Relaxed structures: R-3m KHoS2(10-14) on C2/c Nb2O5(100)

3 cells of KHoS2(10-14) on 4 of Nb2O5(100), with [12-3-1] along [010]; the film is strained by +3.7% and +0.8% in the plane and −0.7% along its normal. The learned potential PET-MAD placed the film on the substrate, for up to three pairs of terminations. DFT then relaxed up to 6 Å on each side of the interface, with the rest of the substrate held and the rest of the film rigid, and the same atoms of each slab alone.

The interface (21 Ho, 21 K, 48 Nb, 120 O and 42 S atoms), relaxed in r2SCAN+rVV10:
252
Lattice="-9.7361 0 0 -4.868 -11.0894 0 0 0 51.2" pbc="T T F"
O -9.876 -8.741 6.805
O -5.008 -8.741 6.805
O -9.595 -5.968 6.809
O -4.726 -5.968 6.809
O -9.876 -3.196 6.805
O -5.008 -3.196 6.805
O -9.595 -0.423 6.809
O -4.726 -0.423 6.809
Nb -10.822 -10.322 7.607
Nb -5.954 -10.322 7.607
O -12.273 -8.964 7.591
O -7.405 -8.964 7.591
Nb -8.659 -7.55 7.606
Nb -3.791 -7.55 7.606
O -12.067 -6.193 7.588
O -7.199 -6.193 7.588
Nb -10.822 -4.778 7.607
Nb -5.954 -4.778 7.607
O -7.405 -3.42 7.591
O -2.537 -3.42 7.591
Nb -8.659 -2.005 7.606
Nb -3.791 -2.005 7.606
O -7.199 -0.649 7.588
O -2.331 -0.649 7.588
O -10.251 -10.22 9.397
O -5.383 -10.22 9.397
O -9.223 -7.449 9.398
O -4.355 -7.449 9.398
O -10.251 -4.675 9.397
O -5.383 -4.675 9.397
O -9.223 -1.904 9.398
O -4.355 -1.904 9.398
O -12.452 -11.084 10.734
O -7.583 -11.084 10.734
O -11.89 -8.312 10.734
O -7.022 -8.312 10.734
O -7.583 -5.54 10.734
O -2.716 -5.54 10.734
O -7.022 -2.768 10.734
O -2.154 -2.768 10.734
Nb -10.919 -9.769 11.135
Nb -6.051 -9.769 11.135
Nb -8.552 -6.997 11.135
Nb -3.684 -6.997 11.135
Nb -10.919 -4.224 11.135
Nb -6.051 -4.224 11.135
Nb -8.552 -1.452 11.135
Nb -3.684 -1.452 11.135
O -9.384 -8.89 11.941
O -4.516 -8.89 11.941
O -10.088 -6.117 11.941
O -5.22 -6.117 11.941
O -9.384 -3.345 11.941
O -4.516 -3.345 11.941
O -5.22 -0.573 11.941
O -0.352 -0.573 11.941
O -11.818 -9.947 13.032
O -6.95 -9.947 13.032
O -12.522 -7.175 13.032
O -7.654 -7.175 13.032
O -6.95 -4.402 13.032
O -2.082 -4.402 13.032
O -7.654 -1.63 13.032
O -2.786 -1.63 13.032
Nb -13.345 -9.056 13.848
Nb -8.477 -9.056 13.848
Nb -10.995 -6.284 13.848
Nb -6.127 -6.284 13.848
Nb -8.477 -3.512 13.848
Nb -3.609 -3.512 13.848
Nb -6.127 -0.739 13.848
Nb -1.259 -0.739 13.848
O -14.328 -10.518 14.23
O -9.46 -10.518 14.23
O -10.012 -7.746 14.23
O -5.144 -7.746 14.23
O -9.46 -4.973 14.23
O -4.592 -4.973 14.23
O -10.012 -2.201 14.23
O -5.144 -2.201 14.23
O -12.656 -8.589 15.569
O -7.788 -8.589 15.569
O -11.684 -5.817 15.569
O -6.816 -5.817 15.569
O -7.788 -3.045 15.569
O -2.92 -3.045 15.569
O -6.816 -0.272 15.569
O -1.948 -0.272 15.569
O -10.012 -9.433 16.909
O -5.144 -9.433 16.909
O -9.46 -6.66 16.909
O -4.592 -6.66 16.909
O -10.012 -3.888 16.909
O -5.144 -3.888 16.909
O -9.46 -1.116 16.909
O -4.592 -1.116 16.909
Nb -10.995 -10.895 17.291
Nb -6.127 -10.895 17.291
Nb -8.477 -8.122 17.291
Nb -3.609 -8.122 17.291
Nb -10.995 -5.35 17.291
Nb -6.127 -5.35 17.291
Nb -8.477 -2.578 17.291
Nb -3.609 -2.578 17.291
O -12.522 -10.004 18.107
O -7.654 -10.004 18.107
O -11.818 -7.231 18.107
O -6.95 -7.231 18.107
O -7.654 -4.459 18.107
O -2.786 -4.459 18.107
O -6.95 -1.687 18.107
O -2.082 -1.687 18.107
O -5.21 -11.075 19.174
O -9.378 -8.317 19.195
O -4.506 -8.269 19.198
O -10.09 -5.499 19.186
O -5.215 -5.532 19.204
O -9.395 -2.769 19.207
O -4.505 -2.719 19.234
O -10.085 -11.06 19.261
Nb -13.419 -10.181 19.949
Nb -10.92 -7.41 19.899
Nb -6.051 -7.374 20.045
Nb -3.692 -4.626 19.968
Nb -1.197 -1.884 19.957
Nb -8.545 -10.172 20.07
Nb -8.572 -4.591 20.127
Nb -6.003 -1.82 20.182
O -11.883 -8.859 20.399
O -7.013 -8.854 20.365
O -7.548 -6.073 20.408
O -2.746 -6.093 20.424
O -7.05 -3.284 20.426
O -2.138 -3.343 20.435
O -2.695 -0.562 20.42
O -7.569 -0.523 20.422
O -10.163 -6.804 21.546
O -4.486 -9.745 21.638
O -10.127 -1.402 21.645
O -4.454 -4.149 21.673
O -9.034 -9.707 21.836
O -5.468 -7.056 21.863
O -9.177 -4.208 21.856
O -5.503 -1.441 21.95
O -12.423 -8.053 23.107
O -6.986 -10.692 23.239
Nb -10.998 -6.858 23.195
O -2.648 -2.384 23.246
O -7.341 -5.529 23.265
Nb -1.091 -1.186 23.341
Nb -13.567 -9.626 23.375
Nb -3.748 -3.893 23.382
O -2.5 -5.279 23.498
O -7.514 -2.542 23.624
O -11.921 -10.709 23.677
Nb -8.539 -9.551 23.709
Nb -6.01 -6.734 23.65
O -9.975 -8.29 23.828
Nb -8.795 -4.203 23.845
Nb -6.221 -1.308 23.897
O -10.04 -2.845 24.245
O -9.489 -0.175 24.231
O -4.87 -8.476 24.314
O -9.904 -5.658 24.265
O -4.931 -5.386 24.348
O -7.376 -8.037 24.416
O -4.992 -2.869 24.445
O -9.288 -11.018 24.55
S -8.026 -4.728 26.238
S -6.575 -1.283 26.405
Ho -5.444 -3.967 26.453
K -11.38 -5.623 26.61
K -13.111 -9.35 26.709
K -9.711 -1.833 26.682
S -9.859 -8.666 26.787
Ho -7.42 -7.686 26.786
Ho -4.126 -0.144 26.835
S -6.511 -10.203 26.901
S -3.041 -2.753 26.862
S -4.875 -6.601 26.964
S -5.655 -3.889 29.291
S -7.332 -7.582 29.489
K -8.808 -4.639 29.521
S -4.08 -0.251 29.519
Ho -6.412 -10.217 29.642
Ho -4.796 -6.498 29.616
Ho -3.14 -2.848 29.595
K -7.197 -0.992 29.582
K -10.475 -8.364 29.701
S -13.618 -9.151 29.781
S -11.963 -5.449 29.766
S -10.335 -1.731 29.777
S -6.384 -10.21 32.342
S -4.761 -6.514 32.342
S -3.139 -2.817 32.342
K -9.514 -11.018 32.514
Ho -13.57 -9.168 32.513
K -7.892 -7.321 32.514
Ho -11.947 -5.471 32.513
K -6.269 -3.625 32.514
Ho -10.324 -1.775 32.513
S -11.02 -8.129 32.686
S -9.397 -4.433 32.686
S -7.774 -0.736 32.686
S -13.56 -9.159 35.245
S -11.937 -5.462 35.245
S -10.314 -1.766 35.245
K -6.954 -9.966 35.417
Ho -11.01 -8.117 35.417
K -5.331 -6.27 35.417
Ho -9.387 -4.42 35.417
K -3.709 -2.573 35.417
Ho -7.764 -0.724 35.417
S -10.082 -10.774 35.59
S -8.459 -7.078 35.59
S -6.837 -3.381 35.59
S -10.999 -8.107 38.149
S -9.377 -4.411 38.149
S -7.754 -0.714 38.149
Ho -10.072 -10.761 38.32
K -4.394 -8.915 38.321
Ho -8.449 -7.065 38.32
K -2.771 -5.218 38.321
Ho -6.827 -3.369 38.32
K -1.149 -1.522 38.321
S -7.522 -9.723 38.493
S -5.899 -6.026 38.493
S -4.277 -2.33 38.493
S -10.045 -10.792 41.098
S -8.422 -7.095 41.098
S -6.8 -3.399 41.098
Ho -7.517 -9.705 41.261
S -4.934 -8.643 41.318
K -11.513 -7.884 41.254
Ho -5.894 -6.008 41.261
S -3.312 -4.947 41.318
K -9.891 -4.187 41.254
Ho -4.271 -2.312 41.261
S -1.689 -1.25 41.318
K -8.268 -0.491 41.254
S -7.373 -9.772 43.999
Ho -4.793 -8.71 43.952
S -5.75 -6.075 43.999
Ho -3.171 -5.014 43.952
S -4.128 -2.379 43.999
Ho -1.548 -1.317 43.952
K -10.559 -10.52 44.299
S -12.11 -7.571 44.311
K -8.936 -6.824 44.299
S -10.487 -3.875 44.311
K -7.314 -3.127 44.299
S -8.864 -0.178 44.311

The strained slab of R-3m KHoS2(10-14) alone (21 Ho, 21 K and 42 S atoms), relaxed in r2SCAN+rVV10:
84
Lattice="-9.7361 0 0 -4.868 -11.0894 0 0 0 32" pbc="T T F"
K -13.06 -9.406 7.125
S -9.857 -8.672 7.14
K -11.437 -5.71 7.122
S -8.235 -4.975 7.14
K -9.815 -2.013 7.12
S -6.612 -1.279 7.14
S -6.513 -10.155 7.449
S -4.89 -6.458 7.449
S -3.268 -2.762 7.449
Ho -7.45 -7.529 7.514
Ho -5.828 -3.833 7.514
Ho -4.205 -0.136 7.514
S -7.307 -7.598 10.115
S -5.684 -3.902 10.115
S -4.061 -0.206 10.116
Ho -6.362 -10.228 10.178
K -10.484 -8.347 10.184
Ho -4.74 -6.532 10.178
K -8.86 -4.65 10.184
Ho -3.117 -2.835 10.178
K -7.24 -0.956 10.183
S -13.588 -9.136 10.338
S -11.965 -5.439 10.338
S -10.343 -1.743 10.337
S -6.367 -10.211 12.927
S -4.744 -6.515 12.927
S -3.122 -2.819 12.927
K -9.497 -11.019 13.099
Ho -13.553 -9.169 13.099
K -7.875 -7.323 13.099
Ho -11.93 -5.473 13.099
K -6.252 -3.626 13.099
Ho -10.307 -1.776 13.099
S -11.003 -8.13 13.272
S -9.38 -4.434 13.272
S -7.757 -0.738 13.272
S -13.543 -9.16 15.831
S -11.92 -5.464 15.831
S -10.297 -1.767 15.831
K -6.937 -9.968 16.002
Ho -10.993 -8.118 16.002
K -5.314 -6.271 16.002
Ho -9.37 -4.421 16.002
K -3.692 -2.575 16.002
Ho -7.747 -0.725 16.002
S -10.065 -10.775 16.175
S -8.442 -7.079 16.175
S -6.82 -3.383 16.175
S -10.982 -8.109 18.734
S -9.36 -4.412 18.734
S -7.737 -0.716 18.734
Ho -10.055 -10.763 18.906
K -4.377 -8.916 18.906
Ho -8.432 -7.067 18.906
K -2.754 -5.22 18.906
Ho -6.81 -3.37 18.906
K -1.131 -1.523 18.906
S -7.505 -9.724 19.079
S -5.882 -6.028 19.079
S -4.26 -2.331 19.079
S -10.028 -10.793 21.683
S -8.405 -7.097 21.683
S -6.783 -3.4 21.683
Ho -7.5 -9.706 21.846
K -11.496 -7.885 21.839
Ho -5.877 -6.01 21.846
K -9.874 -4.189 21.839
Ho -4.255 -2.313 21.846
K -8.251 -0.492 21.839
S -4.917 -8.645 21.903
S -3.295 -4.948 21.903
S -1.672 -1.252 21.903
Ho -4.776 -8.712 24.538
Ho -3.154 -5.015 24.538
Ho -1.531 -1.319 24.538
S -7.356 -9.773 24.585
S -5.733 -6.077 24.585
S -4.111 -2.38 24.585
K -10.542 -10.522 24.885
S -12.093 -7.573 24.896
K -8.919 -6.825 24.885
S -10.47 -3.876 24.896
K -7.297 -3.129 24.885
S -8.847 -0.18 24.896
